Relaxed structures: CsTlClI

Films of CsTlClI with (110) faces were cut to different thicknesses. Each has the bulk's composition, and bare surfaces. Indices refer to the conventional cell of the ordered crystal (P4mm). The in-plane lattice was held at the bulk's, and all atoms relaxed.

The (110) surface of CsTlClI (P4mm), 6.8 Å film, relaxed in PBEsol (VASP):
8
Lattice="7.5676 0 0 0 6.8415 0 0 0 16.4166" pbc="T T F"
Cs 0.088 0 6.487
I 3.906 0 6.624
Tl 4.27 3.421 6.556
Cl 7.122 3.421 6.652
Cl 7.122 0 9.764
I 3.906 3.421 9.793
Tl 4.27 0 9.86
Cs 0.088 3.421 9.929

The (110) surface of CsTlClI (P4mm), 10.2 Å film, relaxed in PBEsol (VASP):
12
Lattice="7.5676 0 0 0 6.8415 0 0 0 19.8332" pbc="T T F"
Cs 0.061 0 6.536
I 3.877 0 6.504
Tl 4.243 3.421 6.584
Cl 7.074 3.421 6.62
Tl 4.282 0 9.917
Cl 7.223 0 9.917
Cs 0.17 3.421 9.917
I 3.974 3.421 9.917
Tl 4.243 3.421 13.249
Cl 7.074 3.421 13.213
Cs 0.061 0 13.298
I 3.877 0 13.329

The (110) surface of CsTlClI (P4mm), 13.7 Å film, relaxed in PBEsol (VASP):
16
Lattice="7.5676 0 0 0 6.8415 0 0 0 23.2499" pbc="T T F"
Cs 0.086 0 6.532
I 3.903 0 6.543
Tl 4.265 3.421 6.536
Cl 7.103 3.421 6.65
I 3.91 3.421 9.816
Tl 4.243 0 9.884
Cl 7.163 0 9.88
Cs 0.101 3.421 9.961
Cs 0.101 0 13.289
I 3.91 0 13.433
Tl 4.243 3.421 13.366
Cl 7.163 3.421 13.37
Cl 7.103 0 16.6
Tl 4.265 0 16.714
Cs 0.086 3.421 16.717
I 3.903 3.421 16.707

The (110) surface of CsTlClI (P4mm), 17.1 Å film, relaxed in PBEsol (VASP):
20
Lattice="7.5676 0 0 0 6.8415 0 0 0 26.6665" pbc="T T F"
Cs 0.093 0 6.548
I 3.91 0 6.49
Tl 4.269 3.421 6.562
Cl 7.105 3.421 6.662
Tl 4.258 0 9.863
Cl 7.188 0 9.91
I 3.937 3.421 9.866
Cs 0.129 3.421 9.964
Cs 0.033 0 13.333
I 3.844 0 13.333
Tl 4.189 3.421 13.333
Cl 7.089 3.421 13.333
Cs 0.129 3.421 16.702
Tl 4.258 0 16.804
Cl 7.188 0 16.757
I 3.937 3.421 16.801
Cl 7.105 3.421 20.004
Cs 0.093 0 20.118
Tl 4.269 3.421 20.105
I 3.91 0 20.177
